Relaxed point defects in Cu2MoO4 (Fddd)

Each is one defect in a periodic cell, named by the atoms that it adds and removes. Nearby atoms may have rearranged, and its site needn't be the most stable one. Unless it was free, the lattice is the bulk crystal's, which may come from another functional.

Nb in place of one Mo atom (Cu20Mo9NbO40, charge -1), loosely relaxed in r2SCAN:
70
Lattice="0 0 9.9495 -8.9169 -4.63 4.9747 4.4584 -9.26 4.9747" pbc="T T T"
O -2.342 -2.5 2.318
Cu -1.123 -1.176 2.432
Cu 1.114 -3.472 2.552
O -0.121 -6.784 4.812
O -2.11 -4.8 4.812
Cu -3.361 -3.497 4.911
Cu -5.555 -5.812 5.03
O -6.781 -4.508 5.037
Cu -1.096 -1.125 5.015
O 2.089 -4.457 5.148
O 0.113 -2.468 5.143
Mo -3.327 -8.111 6.226
Mo 1.102 -3.46 6.228
O -4.329 -9.106 7.297
O -2.331 -7.117 7.311
O 0.105 -4.457 7.31
Cu -1.115 -5.786 7.404
Cu 1.141 -8.129 7.526
Cu -3.36 -3.457 7.526
O -0.103 -9.44 7.611
O -6.551 -6.803 7.64
O 2.324 -6.766 7.646
O -4.552 -4.813 7.646
O -2.123 -2.141 7.61
O -0.128 -0.166 7.612
Mo -1.107 -10.425 8.693
Mo -5.569 -5.793 8.716
Mo -1.121 -1.156 8.694
O -0.105 -11.411 9.772
O -2.085 -9.406 9.764
O -4.583 -6.799 9.8
O -6.56 -4.8 9.798
O -0.144 -2.176 9.766
Cu -3.359 -8.128 9.883
Cu 1.125 -3.459 9.884
O -4.361 -11.696 10.007
Cu -5.584 -10.388 10.008
Cu -1.107 -5.778 10.005
O 2.112 -9.082 10.112
O 0.129 -7.09 10.094
O -2.352 -4.475 10.096
O -4.335 -2.486 10.11
Nb -3.343 -12.732 11.19
Mo 1.114 -8.087 11.185
Mo -3.343 -3.482 11.186
O 0.111 -9.071 12.262
O -6.815 -7.097 12.275
O 2.103 -7.097 12.271
O -4.334 -4.473 12.268
O -4.376 -13.745 12.379
O -2.317 -11.714 12.378
Cu -1.115 -10.39 12.378
Cu -5.593 -5.766 12.401
Cu -3.337 -8.111 12.499
O -4.595 -9.403 12.614
O -2.109 -6.786 12.599
O -0.119 -4.793 12.603
Mo -5.575 -10.415 13.69
Mo -1.114 -5.791 13.679
O 2.331 -9.435 14.748
Cu -3.344 -12.735 14.797
O -4.585 -11.408 14.772
O -6.562 -9.413 14.775
Cu 1.123 -8.095 14.86
Cu -1.125 -10.442 14.959
O -2.336 -9.102 15.091
O -4.312 -7.114 15.093
Cu -5.557 -10.431 17.376
Cu -3.343 -12.734 17.523
O -2.101 -11.412 17.557

Nb in place of one Mo atom (Cu20Mo9NbO40, charge +1), loosely relaxed in r2SCAN:
70
Lattice="0 0 9.9495 -8.9169 -4.63 4.9747 4.4584 -9.26 4.9747" pbc="T T T"
O -2.231 -2.335 2.219
Cu -1.106 -0.934 2.427
Cu 1.131 -3.701 2.542
O -0.188 -6.89 4.793
O -2.106 -4.832 4.793
Cu -3.47 -3.628 4.839
O -6.841 -4.428 4.896
Cu -5.47 -5.61 5.067
O 2.059 -4.364 5.099
Cu -1.045 -0.992 5.113
O 0.088 -2.395 5.173
Mo 1.156 -3.331 6.224
Mo -3.275 -7.958 6.251
O -2.208 -6.958 7.247
O -4.272 -8.869 7.42
Cu -1.03 -5.595 7.424
O 0.235 -4.286 7.43
O -0.111 -9.628 7.512
Cu 1.148 -8.32 7.472
O -4.709 -4.903 7.455
Cu -3.49 -3.549 7.491
O -6.649 -6.931 7.642
O 2.203 -6.86 7.617
O -0.086 -0.391 7.641
O -2.256 -2.232 7.664
Mo -5.629 -5.887 8.641
Mo -1.111 -10.51 8.703
Mo -1.179 -1.297 8.718
O -2.06 -9.409 9.71
O -4.576 -6.814 9.721
O -6.618 -4.884 9.715
O -0.112 -11.44 9.842
Cu -3.423 -8.215 9.798
O 2.306 -4.892 9.791
Cu 0.919 -3.719 9.828
O -0.258 -2.336 9.815
O -4.315 -11.537 10.149
Cu -5.48 -10.173 10.066
O 2.122 -8.993 10.148
Cu -1.063 -5.673 10.085
O -4.345 -2.439 10.134
O 0.101 -7.055 10.174
O -2.401 -4.456 10.157
Nb -3.248 -12.607 11.199
Mo 1.181 -7.96 11.241
Mo -3.304 -3.369 11.224
O -6.664 -6.954 12.145
O -2.089 -11.625 12.246
O 2.228 -6.912 12.197
Cu -0.914 -10.283 12.423
Cu -5.488 -5.599 12.361
O -4.252 -13.58 12.505
O -4.759 -9.46 12.468
O 0.283 -8.915 12.466
Cu -3.483 -8.171 12.459
O -0.176 -4.963 12.521
O -4.23 -4.287 12.457
O -2.242 -6.871 12.64
Mo -5.667 -10.492 13.612
Mo -1.18 -5.894 13.665
Cu -3.575 -12.997 14.426
O -4.603 -11.48 14.611
O 2.357 -9.477 14.763
Cu 0.964 -8.302 14.751
Cu -1.031 -10.287 15.061
O -2.354 -9.047 15.149
O -4.279 -6.986 15.112
Cu -5.592 -10.12 17.377
O -2.143 -11.58 17.701
Cu -3.118 -13.142 17.923

Nb in place of one Mo atom (Cu20Mo9NbO40, atomic moments summing to 1 μB), relaxed in r2SCAN:
70
Lattice="0 0 9.9495 -8.9169 -4.63 4.9747 4.4584 -9.26 4.9747" pbc="T T T"
O -2.24 -2.326 2.232
Cu 1.16 -3.675 2.542
Cu -1.049 -0.982 2.463
O -0.16 -6.878 4.796
O -2.102 -4.845 4.81
O -6.892 -4.433 4.853
Cu -3.424 -3.605 4.881
Cu -5.534 -5.628 4.993
O 2.043 -4.376 5.105
Cu -1.08 -1.006 5.093
O 0.074 -2.394 5.185
Mo -3.306 -7.959 6.231
Mo 1.134 -3.35 6.23
O -2.26 -6.965 7.255
O -4.28 -8.92 7.37
Cu -1.084 -5.604 7.422
O 0.194 -4.314 7.403
O -0.149 -9.546 7.523
Cu 1.132 -8.262 7.482
Cu -3.446 -3.54 7.513
O -6.614 -6.91 7.648
O 2.255 -6.854 7.645
O -4.686 -4.861 7.569
O -0.085 -0.357 7.598
O -2.21 -2.225 7.651
Mo -1.107 -10.499 8.688
Mo -5.62 -5.884 8.69
Mo -1.149 -1.27 8.7
O -2.083 -9.457 9.735
O -4.573 -6.842 9.749
O -0.067 -11.429 9.782
Cu -3.432 -8.25 9.842
O -6.621 -4.919 9.798
O 2.331 -4.874 9.801
O -0.2 -2.289 9.794
Cu 0.973 -3.671 9.863
Cu -5.564 -10.25 10.035
Cu -1.059 -5.632 10.041
O 2.084 -9.004 10.12
O -2.379 -4.392 10.106
O -4.34 -2.38 10.134
O -4.427 -11.627 10.167
O 0.092 -7.022 10.166
Nb -3.292 -12.653 11.189
Mo 1.152 -7.968 11.221
Mo -3.299 -3.341 11.197
O -2.133 -11.619 12.172
O -6.687 -6.99 12.177
O 2.205 -6.951 12.204
Cu -5.509 -5.62 12.324
Cu -0.983 -10.269 12.383
O 0.233 -8.926 12.413
O -4.244 -4.312 12.36
Cu -3.381 -8.212 12.477
O -4.197 -13.627 12.565
O -4.652 -9.498 12.57
O -2.195 -6.855 12.624
O -0.153 -4.923 12.558
Mo -5.624 -10.505 13.666
Mo -1.155 -5.88 13.673
Cu -3.592 -13.04 14.549
O -4.614 -11.516 14.71
O 2.37 -9.468 14.74
Cu 1.003 -8.274 14.802
Cu -1.027 -10.231 15.003
O -2.363 -9.001 15.098
O -4.325 -6.968 15.125
Cu -5.585 -10.181 17.367
O -2.117 -11.566 17.655
Cu -3.109 -13.113 17.824
